Relaxed point defects in CaNaGeTeSe2 (C2/m)

Each is one defect in a periodic cell, named by the atoms that it adds and removes. Nearby atoms may have rearranged, and its site needn't be the most stable one. Unless it was free, the lattice is the bulk crystal's, which may come from another functional.

Te in place of one Na atom (Ca8Ge8Na7Se16Te9, charge +1), loosely relaxed in r2SCAN+rVV10:
48
Lattice="5.7415 -6.083 -7.4903 5.7415 6.083 -7.4903 8.6362 -6.083 7.9786" pbc="T T T"
Ge 11.351 -0.188 -13.822
Na 10.401 -2.591 -11.19
Te 11.657 0.112 -9.558
Se 8.217 2.022 -9.262
Se 8.168 -2.071 -9.165
Se 11.835 -3.947 -8.998
Ge 9.227 -0.034 -8.579
Ca 9.431 -4.013 -7.351
Ca 16.525 -4.105 -7.079
Ca 13.017 -2.08 -7.101
Ge 9.378 0.017 -6.156
Ge 13.027 -6.004 -5.91
Se 6.911 4.027 -5.683
Se 10.497 2.018 -5.562
Se 6.698 -4.197 -5.541
Se 10.484 -1.987 -5.52
Te 6.925 0.001 -5.368
Te 10.539 -6.084 -5.168
Se 14.151 -4.021 -5.247
Te 17.556 -6.394 -5.081
Te 4.809 -3.805 -3.717
Na 8.268 2.434 -3.558
Na 8.192 -2.312 -3.512
Na 11.856 -8.571 -3.429
Na 11.817 -3.668 -3.423
Na 15.45 -2.362 -3.283
Te 2.398 0.032 -2.002
Te 9.635 0.036 -1.806
Te 13.187 -6.114 -1.667
Se 9.546 -4.207 -1.522
Se 6.097 -1.754 -1.504
Se 9.614 -8.156 -1.422
Se 13.217 -2.036 -1.426
Se 13.212 -10.16 -1.331
Ge 10.743 -6.157 -0.839
Ge 7.259 0.149 -0.817
Ca 3.624 -2.031 0.117
Ca 7.182 -3.906 0.234
Ca 10.738 -2.196 0.221
Ca 14.349 -8.162 0.495
Ca 14.35 -4.006 0.456
Ge 10.815 -6.098 1.599
Se 8.366 -1.981 2.097
Se 11.932 -8.167 2.227
Se 11.936 -4.107 2.173
Te 8.369 -6.013 2.417
Na 9.701 -3.59 4.158
Ge 8.561 -6.104 6.727

Te in place of one Na atom (Ca8Ge8Na7Se16Te9, charge +3), loosely relaxed in r2SCAN+rVV10:
48
Lattice="5.7415 -6.083 -7.4903 5.7415 6.083 -7.4903 8.6362 -6.083 7.9786" pbc="T T T"
Ge 11.559 -0.072 -13.776
Na 10.408 -2.627 -11.163
Te 11.697 0.086 -9.572
Se 8.244 1.998 -9.353
Se 8.178 -2.056 -9.212
Se 11.802 -4.047 -9.083
Ge 9.261 -0.072 -8.564
Ca 5.746 -2.049 -7.481
Ca 9.413 -4.01 -7.376
Ca 13.012 -2.158 -7.152
Ca 16.505 -4.01 -7.115
Ge 9.394 0.03 -6.138
Ge 12.926 -6.138 -6.038
Se 10.525 -1.98 -5.573
Se 10.501 2.032 -5.574
Se 6.895 4.023 -5.634
Se 6.826 -4.085 -5.499
Se 14.107 -4.175 -5.386
Te 6.945 0.012 -5.345
Te 10.495 -6.1 -5.195
Te 17.763 -5.995 -4.791
Te 4.66 -3.814 -3.67
Na 8.312 2.452 -3.559
Na 8.394 -2.37 -3.542
Na 11.849 -8.551 -3.429
Na 11.854 -3.671 -3.427
Na 15.311 -2.365 -3.32
Te 2.382 0.019 -2.012
Te 9.634 0.012 -1.812
Te 13.204 -6.098 -1.659
Se 6.027 -2.015 -1.637
Se 9.596 -4.168 -1.476
Se 9.608 -8.1 -1.44
Se 13.198 -10.136 -1.293
Se 13.183 -1.983 -1.285
Ge 7.198 0.041 -1.002
Ge 10.772 -6.134 -0.824
Ca 3.582 -2.046 0.122
Ca 7.197 -4.014 0.252
Ca 10.688 -2.145 0.289
Ca 14.275 -4.012 0.529
Ge 10.755 -6.038 1.631
Se 8.349 -2.02 2.068
Se 11.887 -4.038 2.225
Se 11.938 -8.09 2.26
Te 8.318 -6.082 2.436
Na 9.638 -3.638 4.181
Ge 8.571 -6.052 6.761

Te in place of one Na atom (Ca8Ge8Na7Se16Te9, charge -1), relaxed in r2SCAN+rVV10:
48
Lattice="5.7415 -6.083 -7.4903 5.7415 6.083 -7.4903 8.6362 -6.083 7.9786" pbc="T T T"
Ge 11.491 0.019 -13.737
Na 10.484 -2.45 -11.182
Te 11.804 -0.071 -9.35
Se 8.321 -2.247 -9.148
Se 7.888 1.418 -9.071
Se 11.825 -4.071 -9.024
Ge 9.441 -0.309 -8.438
Ca 5.817 -2.095 -7.527
Ca 9.392 -4.135 -7.254
Ca 12.953 -2.103 -7.191
Ca 16.565 -3.976 -7.067
Ge 13.062 -6.065 -6.015
Ge 9.43 -0.094 -6.046
Se 6.897 -4.089 -5.658
Se 6.967 4.106 -5.711
Se 10.458 2.017 -5.611
Se 10.543 -2.093 -5.383
Te 10.593 -6.231 -5.254
Se 14.147 -4.055 -5.319
Te 6.949 -0.031 -5.32
Te 17.672 -6.217 -5.046
Na 8.154 -2.497 -3.582
Na 8.257 2.492 -3.583
Na 11.855 -8.593 -3.47
Na 11.903 -3.693 -3.405
Na 15.457 -2.192 -3.384
Te 3.718 -3.377 -3.083
Te 2.351 0.131 -2.017
Te 9.731 0.113 -1.824
Te 13.184 -6.049 -1.665
Se 9.569 -4.059 -1.571
Se 6.132 -1.872 -1.615
Se 9.627 -8.11 -1.472
Se 13.196 -10.13 -1.352
Se 13.283 -2.019 -1.361
Ge 10.704 -6.057 -0.936
Ge 7.31 0.05 -0.94
Ca 3.561 -2.19 -0.189
Ca 7.171 -3.957 0.191
Ca 10.778 -2.065 0.247
Ca 14.26 -3.977 0.616
Ge 10.798 -6.004 1.468
Se 12.01 -7.923 2.038
Se 8.409 -2.018 2.069
Se 11.846 -3.997 2.193
Te 8.359 -6.023 2.347
Na 9.678 -3.616 4.176
Ge 8.581 -6.044 6.803

Te in place of one Na atom (Ca8Ge8Na7Se16Te9, charge -3), loosely relaxed in r2SCAN+rVV10:
48
Lattice="5.7415 -6.083 -7.4903 5.7415 6.083 -7.4903 8.6362 -6.083 7.9786" pbc="T T T"
Ge 11.585 -0.085 -13.858
Na 10.416 -2.446 -11.166
Te 11.705 -0.088 -9.273
Se 8.144 -2.081 -9.177
Se 11.965 -3.966 -9.093
Se 7.827 1.734 -8.906
Ge 9.243 -0.088 -8.497
Ca 9.542 -4.105 -7.581
Ca 5.801 -2.167 -7.288
Ca 12.959 -2.041 -7.127
Ca 16.579 -3.832 -7.008
Ge 13.154 -5.905 -6.056
Ge 9.382 -0.055 -6.09
Se 7.26 -4.347 -5.949
Se 6.931 4.001 -5.683
Se 10.456 2.044 -5.603
Se 10.442 -2.111 -5.509
Te 10.62 -6.112 -5.345
Se 14.217 -3.876 -5.188
Te 6.958 -0.043 -5.199
Te 17.76 -6.173 -5.1
Te 4.648 -3.576 -3.704
Na 7.928 -2.673 -3.744
Na 8.347 2.468 -3.542
Na 11.86 -8.467 -3.439
Na 11.858 -3.655 -3.446
Na 15.794 -2.679 -3.138
Te 2.38 -0.037 -2.183
Se 5.862 -1.959 -1.866
Te 9.829 0.222 -1.754
Se 9.498 -3.871 -1.7
Se 9.585 -8.032 -1.463
Te 13.095 -6.104 -1.543
Se 13.278 -2.112 -1.377
Se 13.26 -10.121 -1.278
Ge 7.302 -0.014 -0.993
Ge 10.563 -5.901 -0.845
Ca 3.53 -2.164 -0.076
Ca 7.132 -3.831 0.121
Ca 10.753 -2.032 0.236
Ca 14.174 -4.104 0.695
Ge 10.67 -6.065 1.58
Se 8.389 -1.952 2.068
Se 11.751 -3.948 2.207
Se 12.077 -7.998 2.44
Te 8.15 -5.868 2.353
Na 9.622 -3.617 4.146
Ge 8.597 -6.138 6.693

Te in place of one Na atom (Ca8Ge8Na7Se16Te9, charge +2, atomic moments summing to 0.6 μB), relaxed in r2SCAN+rVV10:
48
Lattice="5.7415 -6.083 -7.4903 5.7415 6.083 -7.4903 8.6362 -6.083 7.9786" pbc="T T T"
Ge 11.565 -0.056 -13.774
Na 10.402 -2.582 -11.15
Te 11.807 -0.145 -9.381
Se 8.324 1.939 -9.33
Se 8.16 -2.061 -9.177
Se 11.778 -4.086 -9.075
Ge 9.361 -0.137 -8.527
Ca 9.386 -4.013 -7.347
Ca 12.976 -2.151 -7.152
Ca 16.501 -3.953 -7.118
Ge 9.386 0.006 -6.109
Ge 12.939 -6.137 -6.035
Se 6.893 4.019 -5.658
Se 6.827 -4.075 -5.533
Se 10.502 -2.007 -5.511
Se 10.488 2.021 -5.544
Se 14.114 -4.17 -5.382
Te 6.926 0.013 -5.34
Te 10.503 -6.111 -5.194
Te 17.778 -5.967 -4.782
Te 4.632 -3.802 -3.652
Na 8.331 -2.369 -3.55
Na 8.279 2.471 -3.547
Na 11.851 -8.552 -3.432
Na 11.862 -3.663 -3.439
Na 15.405 -2.354 -3.336
Te 2.393 0.012 -2.002
Te 9.618 0.036 -1.807
Te 13.181 -6.088 -1.68
Se 6.03 -2.06 -1.614
Se 9.6 -8.077 -1.465
Se 9.57 -4.1 -1.539
Se 13.198 -10.144 -1.306
Se 13.205 -1.99 -1.317
Ge 7.177 0.014 -0.991
Ge 10.723 -6.07 -0.879
Ca 3.598 -2.064 0.129
Ca 7.188 -4.056 0.252
Ca 10.692 -2.124 0.266
Ca 14.347 -8.124 0.502
Ca 14.286 -4.02 0.501
Ge 10.731 -5.995 1.545
Se 8.352 -2.03 2.062
Se 11.89 -7.973 2.188
Se 11.889 -4.004 2.181
Te 8.324 -6.066 2.438
Na 9.67 -3.63 4.18
Ge 8.578 -6.058 6.76

Te in place of one Na atom (Ca8Ge8Na7Se16Te9, charge -2, atomic moments summing to 0.6 μB), loosely relaxed in r2SCAN+rVV10:
48
Lattice="5.7415 -6.083 -7.4903 5.7415 6.083 -7.4903 8.6362 -6.083 7.9786" pbc="T T T"
Ge 11.57 -0.086 -13.836
Na 10.439 -2.427 -11.156
Te 11.692 0.01 -9.344
Se 8.166 -2.101 -9.175
Se 11.964 -3.972 -9.069
Se 7.792 1.695 -8.951
Ge 9.238 -0.085 -8.528
Ca 9.51 -4.113 -7.531
Ca 5.771 -2.189 -7.291
Ca 12.919 -2.004 -7.172
Ca 16.535 -3.963 -7.074
Ge 9.352 -0.058 -6.119
Ge 13.116 -5.934 -5.924
Se 7.216 -4.338 -5.895
Se 6.957 4.011 -5.698
Se 10.465 2.016 -5.618
Se 10.448 -2.079 -5.5
Te 10.607 -6.113 -5.293
Se 14.178 -3.896 -5.222
Te 6.931 -0.054 -5.209
Te 17.734 -6.204 -5.105
Te 4.597 -3.27 -3.664
Na 7.96 -2.636 -3.681
Na 8.325 2.447 -3.589
Na 11.853 -8.514 -3.461
Na 11.853 -3.645 -3.437
Na 15.768 -2.664 -3.167
Te 2.401 -0.03 -2.182
Te 9.776 0.126 -1.81
Te 13.12 -6.107 -1.579
Se 9.539 -4.009 -1.613
Se 6.117 -1.758 -1.595
Se 9.57 -8.075 -1.47
Se 13.279 -2.1 -1.391
Se 13.243 -10.162 -1.291
Ge 10.638 -6.021 -0.915
Ge 7.376 0.112 -0.839
Ca 3.577 -2.216 -0.173
Ca 7.153 -3.863 0.176
Ca 10.786 -2.066 0.243
Ca 14.208 -4.094 0.69
Ge 10.637 -5.981 1.491
Se 11.835 -7.928 2.118
Se 8.421 -1.949 2.091
Se 11.761 -4.007 2.219
Te 8.229 -5.936 2.383
Na 9.636 -3.59 4.196
Ge 8.622 -6.147 6.712

Te in place of one Ca atom (Ca7Ge8Na8Se16Te9, charge -2), loosely relaxed in r2SCAN+rVV10:
48
Lattice="5.7415 -6.083 -7.4903 5.7415 6.083 -7.4903 8.6362 -6.083 7.9786" pbc="T T T"
Ge 11.553 -0.002 -13.806
Na 10.568 -2.418 -11.262
Se 8.395 -2.171 -9.517
Se 8.17 2.012 -9.279
Te 11.595 0.011 -9.244
Se 11.764 -4.1 -9.086
Ge 8.971 -0.122 -8.519
Ca 9.208 -3.969 -7.431
Ca 12.933 -2.086 -7.281
Te 5.993 -0.765 -7.238
Ca 16.641 -3.968 -7.111
Ge 12.935 -6.097 -6.062
Ge 9.38 -0.063 -6.074
Se 6.906 4.008 -5.758
Se 6.968 -4.21 -5.565
Se 10.543 -2.09 -5.564
Se 10.512 1.997 -5.572
Se 14.099 -4.12 -5.46
Te 10.472 -6.091 -5.297
Te 17.733 -6.116 -5
Te 7.143 -0.12 -4.793
Na 4.727 -3.722 -3.721
Na 8.303 2.619 -3.578
Na 11.853 -8.608 -3.474
Na 11.836 -3.651 -3.481
Na 8.335 -2.719 -3.511
Na 15.28 -2.461 -3.282
Te 2.374 -0.036 -2.067
Te 13.142 -6.089 -2.004
Te 9.626 0.005 -1.758
Se 6.051 -2.033 -1.594
Se 9.65 -8.115 -1.458
Se 13.23 -10.115 -1.372
Se 9.665 -4.134 -1.416
Se 13.109 -1.928 -1.404
Ge 7.166 -0.006 -0.985
Ge 10.856 -6.139 -0.848
Ca 3.591 -2.122 0.049
Ca 7.183 -4.046 0.216
Ca 14.288 -3.959 0.332
Ca 10.759 -2.089 0.382
Ge 10.911 -6.167 1.61
Se 8.316 -2.026 2.042
Se 11.91 -4.07 2.207
Te 8.398 -6.073 2.308
Se 11.709 -8.212 2.439
Na 9.632 -3.645 4.159
Ge 8.551 -6.015 6.726

Te in place of one Ca atom (Ca7Ge8Na8Se16Te9, charge -4), loosely relaxed in r2SCAN+rVV10:
48
Lattice="5.7415 -6.083 -7.4903 5.7415 6.083 -7.4903 8.6362 -6.083 7.9786" pbc="T T T"
Ge 11.506 -0.028 -13.729
Na 10.422 -2.52 -11.23
Te 11.793 -0.007 -9.399
Se 8.384 -2.077 -9.25
Se 8.354 2.04 -9.088
Se 11.704 -4.108 -9.018
Ge 9.364 -0.06 -8.536
Ca 9.234 -3.97 -7.299
Ca 12.934 -2.066 -7.235
Ca 16.725 -3.832 -7.131
Ge 9.403 0.009 -6.081
Ge 12.982 -6.106 -6.042
Se 6.825 3.954 -5.684
Se 6.897 -4.156 -5.584
Se 14.122 -4.09 -5.491
Se 10.515 -2.034 -5.464
Se 10.55 2.031 -5.473
Te 10.522 -6.052 -5.205
Te 7.046 0.05 -5.125
Te 17.678 -6.079 -4.944
Na 4.676 -3.59 -3.751
Na 8.244 -2.41 -3.497
Na 8.288 2.458 -3.496
Na 11.942 -8.305 -3.3
Na 11.779 -3.787 -3.283
Na 15.335 -2.608 -3.208
Te 14.097 -5.885 -2.514
Te 2.388 -0.041 -1.94
Te 9.636 0.068 -1.702
Se 5.936 -1.967 -1.56
Se 9.519 -8.176 -1.418
Se 9.447 -3.912 -1.438
Ge 10.968 -6.119 -1.164
Se 13.25 -2.191 -1.23
Ge 7.164 -0.006 -0.97
Te 13.496 -7.238 -0.153
Ca 7.171 -4.032 0.191
Ca 3.579 -2.072 0.238
Ca 14.36 -4.349 0.439
Ca 10.752 -2.121 0.367
Ge 10.72 -6.098 1.377
Se 8.291 -2.088 2.013
Se 11.88 -4.1 2.204
Se 11.703 -8.046 2.449
Te 8.269 -6.062 2.384
Na 9.671 -3.615 4.216
Se 7.316 -4.467 5.851
Ge 8.546 -6.187 6.793

Te in place of one Ca atom (Ca7Ge8Na8Se16Te9, charge -1, atomic moments summing to 0.6 μB), relaxed in r2SCAN+rVV10:
48
Lattice="5.7415 -6.083 -7.4903 5.7415 6.083 -7.4903 8.6362 -6.083 7.9786" pbc="T T T"
Ge 11.548 -0.003 -13.79
Na 10.502 -2.47 -11.26
Se 8.321 -2.058 -9.395
Te 11.722 -0.001 -9.33
Se 8.221 2.031 -9.268
Se 11.755 -4.108 -9.081
Ge 9.222 -0.022 -8.591
Te 5.993 -0.975 -7.478
Ca 9.23 -3.994 -7.399
Ca 12.923 -2.112 -7.244
Ca 16.629 -3.986 -7.111
Ge 9.348 -0.029 -6.126
Ge 12.953 -6.096 -6.038
Se 6.897 4.011 -5.726
Se 6.964 -4.197 -5.57
Se 10.489 -2.043 -5.559
Se 10.471 1.998 -5.559
Se 14.104 -4.115 -5.42
Te 10.501 -6.078 -5.241
Te 17.732 -6.116 -4.974
Te 7.036 -0.118 -4.936
Na 4.723 -3.66 -3.741
Na 8.273 2.585 -3.565
Na 11.84 -8.669 -3.459
Na 11.829 -3.563 -3.466
Na 8.297 -2.662 -3.513
Na 15.353 -2.439 -3.295
Te 2.386 -0.017 -2.057
Te 13.058 -6.093 -1.957
Te 9.614 0.002 -1.778
Se 6.034 -2.018 -1.582
Se 9.6 -8.138 -1.458
Se 13.217 -10.164 -1.383
Se 9.623 -4.11 -1.431
Se 13.185 -2 -1.353
Ge 7.167 -0.012 -0.968
Ge 10.737 -6.138 -0.848
Ca 3.587 -2.072 0.088
Ca 7.175 -4.014 0.243
Ca 14.386 -4.035 0.388
Ca 10.788 -2.096 0.381
Ge 10.838 -6.159 1.597
Se 8.335 -2.023 2.07
Se 11.954 -4.126 2.168
Se 11.784 -8.154 2.356
Te 8.358 -6.07 2.351
Na 9.67 -3.671 4.166
Ge 8.564 -6.045 6.742

Te in place of one Ca atom (Ca7Ge8Na8Se16Te9, charge -3, atomic moments summing to 0.6 μB), loosely relaxed in r2SCAN+rVV10:
48
Lattice="5.7415 -6.083 -7.4903 5.7415 6.083 -7.4903 8.6362 -6.083 7.9786" pbc="T T T"
Ge 11.525 -0.005 -13.737
Na 10.412 -2.487 -11.204
Te 11.794 -0.014 -9.4
Se 8.305 -2.024 -9.254
Se 11.728 -4.101 -9.054
Se 8.31 2.021 -9.114
Ge 9.351 -0.047 -8.542
Ca 9.232 -3.954 -7.347
Ca 12.959 -2.087 -7.263
Ca 16.739 -3.868 -7.112
Ge 12.969 -6.104 -6.086
Ge 9.416 0.016 -6.095
Se 6.835 3.975 -5.69
Se 6.889 -4.111 -5.618
Se 14.129 -4.105 -5.502
Se 10.535 -2.027 -5.511
Se 10.568 2.039 -5.512
Te 10.517 -6.042 -5.245
Te 7.068 0.034 -5.126
Te 17.699 -6.077 -4.944
Na 4.692 -3.615 -3.737
Na 8.287 -2.47 -3.516
Na 8.303 2.469 -3.537
Na 11.935 -8.328 -3.361
Na 11.775 -3.672 -3.351
Na 15.319 -2.616 -3.202
Te 13.873 -5.868 -2.508
Te 2.375 -0.019 -1.974
Te 9.634 0.057 -1.715
Se 5.988 -2.013 -1.589
Se 9.622 -8.146 -1.452
Se 9.604 -4.024 -1.431
Se 13.268 -2.188 -1.212
Ge 7.161 -0.017 -1.009
Ge 10.971 -6.167 -0.873
Te 13.441 -7.256 -0.119
Ca 7.211 -4.044 0.189
Ca 3.583 -2.07 0.188
Ca 10.793 -2.101 0.384
Ca 14.365 -4.33 0.477
Ge 10.664 -6.095 1.587
Se 8.316 -2.064 1.989
Se 11.863 -4.096 2.254
Te 8.216 -6.087 2.431
Se 11.707 -8.059 2.482
Na 9.635 -3.607 4.239
Se 7.259 -4.488 5.825
Ge 8.543 -6.166 6.79

Te in place of one Ge atom (Ca8Ge7Na8Se16Te9, charge +4), loosely relaxed in r2SCAN+rVV10:
48
Lattice="5.7415 -6.083 -7.4903 5.7415 6.083 -7.4903 8.6362 -6.083 7.9786" pbc="T T T"
Te 11.749 0.023 -12.514
Na 10.308 -3.051 -11.017
Te 11.751 -0.019 -9.535
Se 8.204 2.052 -9.248
Se 8.176 -2.034 -9.146
Se 11.827 -4.071 -8.947
Ge 9.251 0.018 -8.7
Ca 9.344 -4.045 -7.323
Ca 16.504 -3.985 -7.175
Ca 12.936 -2.184 -7.028
Ge 9.568 0.081 -6.238
Ge 12.944 -6.103 -5.97
Se 6.91 -3.728 -5.505
Se 10.396 -1.989 -5.495
Se 10.689 1.985 -5.498
Se 6.961 3.055 -5.469
Te 7.027 0.392 -5.409
Se 14.152 -4.179 -5.321
Te 10.465 -6.096 -5.161
Te 17.677 -6.033 -4.809
Na 4.557 -3.057 -3.579
Na 11.786 -3.721 -3.469
Na 11.814 -8.427 -3.422
Na 15.506 -2.664 -3.392
Na 8.344 -2.383 -3.363
Na 8.561 2.358 -3.283
Te 2.363 -0.061 -1.988
Te 13.06 -6.127 -1.709
Te 9.622 -0.041 -1.726
Se 13.176 -10.092 -1.476
Se 6.012 -1.953 -1.499
Se 13.083 -1.974 -1.548
Se 9.604 -4.068 -1.42
Se 9.481 -8.021 -1.347
Ge 7.186 0.006 -0.882
Ge 10.655 -6.071 -0.762
Ca 14.254 -3.984 0.161
Ca 3.583 -2.175 0.247
Ca 7.285 -3.876 0.299
Ca 14.293 -8.12 0.369
Ca 10.789 -2.068 0.368
Ge 10.84 -6.062 1.661
Se 11.955 -8.091 2.147
Se 8.413 -1.945 2.148
Se 11.992 -4.072 2.151
Te 8.41 -6.055 2.652
Na 9.777 -3.34 4.142
Ge 8.479 -6.053 5.563

Te in place of one Ge atom (Ca8Ge7Na8Se16Te9, charge -2), relaxed in r2SCAN+rVV10:
48
Lattice="5.7415 -6.083 -7.4903 5.7415 6.083 -7.4903 8.6362 -6.083 7.9786" pbc="T T T"
Na 10.319 -2.296 -11.335
Se 8.152 -2.033 -9.261
Se 8.15 2.03 -9.261
Te 11.666 0.003 -9.168
Se 11.824 -4.05 -9.095
Ge 9.159 -0.001 -8.577
Ca 9.369 -4.025 -7.432
Ca 12.942 -2.118 -7.206
Ca 16.515 -4.046 -7.111
Ge 9.333 0.003 -6.158
Ge 13.025 -6.086 -5.966
Se 7.016 3.658 -5.754
Se 7.012 -3.661 -5.747
Se 10.509 1.979 -5.554
Se 10.508 -1.972 -5.549
Se 14.094 -4.027 -5.358
Te 6.842 0 -5.378
Te 10.545 -6.086 -5.216
Te 17.674 -6.085 -5.177
Te 7.104 -6.085 -4.794
Na 4.574 -3.791 -3.847
Na 8.323 -2.333 -3.536
Na 8.321 2.342 -3.542
Na 11.872 -8.623 -3.384
Na 11.87 -3.549 -3.387
Na 15.398 -2.172 -3.179
Te 2.411 0.004 -1.885
Te 13.117 -6.083 -1.788
Te 9.598 0.006 -1.817
Se 6.085 -2.025 -1.603
Se 9.561 -8.084 -1.49
Se 9.558 -4.085 -1.494
Se 13.12 -10.216 -1.315
Se 13.12 -1.948 -1.319
Ge 10.693 -6.084 -0.883
Ge 7.172 0.006 -0.925
Ge 14.095 0 0.031
Ca 3.627 -2.055 0.051
Ca 14.243 -8.167 0.302
Ca 7.201 -3.961 0.283
Ca 14.24 -3.998 0.299
Ca 10.771 -2.036 0.371
Ge 10.804 -6.08 1.547
Se 8.357 -2.059 2.133
Se 11.911 -8.081 2.171
Se 11.91 -4.078 2.166
Te 8.351 -6.084 2.364
Na 9.653 -3.914 4.309

Te in place of one Ge atom (Ca8Ge7Na8Se16Te9, charge -4), relaxed in r2SCAN+rVV10:
48
Lattice="5.7415 -6.083 -7.4903 5.7415 6.083 -7.4903 8.6362 -6.083 7.9786" pbc="T T T"
Na 10.441 -2.251 -11.337
Se 8.196 -2.022 -9.294
Te 11.703 0.005 -9.328
Se 8.193 2.027 -9.282
Se 11.746 -4.089 -8.991
Ge 9.232 0.002 -8.582
Ca 9.201 -4.074 -7.343
Ca 12.895 -2.102 -7.231
Ca 16.562 -4.038 -7.12
Ge 9.26 0.001 -6.158
Ge 12.997 -6.08 -5.717
Se 6.994 -3.448 -5.624
Se 10.493 1.964 -5.552
Se 6.998 3.405 -5.556
Se 10.489 -1.963 -5.55
Te 7.255 -6.116 -5.406
Se 14.167 -3.957 -5.382
Te 6.8 -0.008 -5.423
Te 17.76 -6.08 -5.191
Te 10.372 -6.086 -5.13
Na 4.724 -3.844 -3.872
Na 8.243 -2.248 -3.474
Na 11.856 -8.567 -3.44
Na 11.866 -3.568 -3.431
Na 8.274 2.215 -3.448
Na 15.408 -2.252 -3.226
Te 2.417 0.007 -2.042
Te 13.122 -6.07 -1.762
Te 9.532 -0.011 -1.712
Se 9.557 -8.088 -1.478
Se 9.564 -4.07 -1.481
Se 5.994 -1.99 -1.497
Se 13.114 -10.137 -1.394
Se 13.142 -2.006 -1.364
Ge 10.691 -6.081 -0.883
Ge 7.101 -0.001 -0.711
Ge 14.206 0.027 -0.106
Ca 3.44 -2.003 0.161
Ca 14.319 -8.167 0.333
Ca 7.156 -3.972 0.259
Ca 14.323 -3.995 0.351
Ca 10.825 -2.041 0.375
Ge 10.807 -6.08 1.546
Se 8.428 -2.118 2.11
Se 11.929 -8.072 2.163
Se 11.929 -4.088 2.166
Te 8.342 -6.082 2.336
Na 9.652 -3.837 4.26

Te in place of one Ge atom (Ca8Ge7Na8Se16Te9, charge -1, atomic moments summing to 0.6 μB), loosely relaxed in r2SCAN+rVV10:
48
Lattice="5.7415 -6.083 -7.4903 5.7415 6.083 -7.4903 8.6362 -6.083 7.9786" pbc="T T T"
Na 10.363 -2.321 -11.302
Se 8.152 -2.02 -9.253
Se 8.151 2.018 -9.255
Se 11.786 -4.067 -9.078
Te 11.657 0 -9.137
Ge 9.163 -0.001 -8.54
Ca 9.369 -3.992 -7.376
Ca 16.491 -4.001 -7.16
Ca 12.94 -2.124 -7.191
Ge 9.329 0.001 -6.125
Ge 13.045 -6.084 -5.978
Se 6.992 -3.697 -5.723
Se 6.995 3.695 -5.726
Se 10.512 -1.968 -5.521
Se 10.512 1.972 -5.524
Te 17.913 -6.086 -5.367
Se 14.143 -4.051 -5.359
Te 6.834 0.002 -5.363
Te 10.573 -6.086 -5.215
Te 7.206 -6.084 -4.713
Na 4.618 -3.77 -3.815
Na 8.297 -2.327 -3.533
Na 8.295 2.333 -3.536
Na 11.856 -8.577 -3.424
Na 11.853 -3.596 -3.427
Na 15.406 -2.22 -3.221
Te 13.116 -6.082 -1.772
Te 2.234 0.005 -1.753
Te 9.587 0.005 -1.825
Se 6.048 -2.012 -1.588
Se 9.544 -8.072 -1.507
Se 9.542 -4.096 -1.51
Se 13.116 -10.189 -1.359
Se 13.116 -1.977 -1.364
Ge 10.685 -6.084 -0.885
Ge 7.165 0.004 -0.927
Ge 13.99 -0.001 -0.151
Ca 3.627 -2.089 0.108
Ca 14.258 -8.154 0.325
Ca 7.199 -3.957 0.298
Ca 14.256 -4.011 0.323
Ca 10.748 -2.081 0.323
Ge 10.792 -6.08 1.544
Se 8.405 -2.032 2.13
Se 11.915 -8.077 2.171
Se 11.913 -4.083 2.168
Te 8.353 -6.082 2.383
Na 9.659 -3.854 4.268

Te in place of one Ge atom (Ca8Ge7Na8Se16Te9, charge -3, atomic moments summing to 0.7 μB), relaxed in r2SCAN+rVV10:
48
Lattice="5.7415 -6.083 -7.4903 5.7415 6.083 -7.4903 8.6362 -6.083 7.9786" pbc="T T T"
Na 10.364 -2.239 -11.326
Te 11.674 0 -9.3
Se 8.179 -2.027 -9.249
Se 8.178 2.028 -9.246
Se 11.751 -4.083 -9.014
Ge 9.213 0 -8.556
Ca 9.216 -4.08 -7.325
Ca 12.899 -2.109 -7.233
Ca 16.553 -4.043 -7.12
Ge 9.307 0.002 -6.136
Ge 13.094 -6.083 -5.888
Se 6.891 -3.487 -5.639
Se 6.891 3.482 -5.634
Se 10.49 -1.983 -5.538
Se 10.493 1.985 -5.539
Se 14.149 -3.985 -5.367
Te 6.856 0.001 -5.342
Te 7.335 -6.087 -5.237
Te 10.602 -6.085 -5.198
Te 17.727 -6.085 -5.192
Na 4.619 -3.845 -3.84
Na 8.259 -2.31 -3.478
Na 8.262 2.306 -3.483
Na 11.874 -8.625 -3.405
Na 11.87 -3.54 -3.412
Na 15.424 -2.219 -3.205
Te 2.414 0.004 -1.974
Te 13.11 -6.079 -1.8
Te 9.568 0.002 -1.781
Se 9.558 -8.095 -1.492
Se 9.559 -4.077 -1.493
Se 6.009 -1.995 -1.52
Se 13.143 -10.19 -1.344
Se 13.143 -1.974 -1.347
Ge 10.683 -6.087 -0.897
Ge 7.142 0.003 -0.842
Ge 14.175 0.001 -0.03
Ca 3.472 -2 0.166
Ca 14.274 -8.142 0.295
Ca 7.159 -3.973 0.255
Ca 14.272 -4.019 0.294
Ca 10.81 -2.039 0.366
Ge 10.797 -6.081 1.531
Se 8.407 -2.098 2.122
Se 11.921 -8.067 2.156
Se 11.919 -4.094 2.154
Te 8.341 -6.082 2.343
Na 9.672 -3.857 4.28
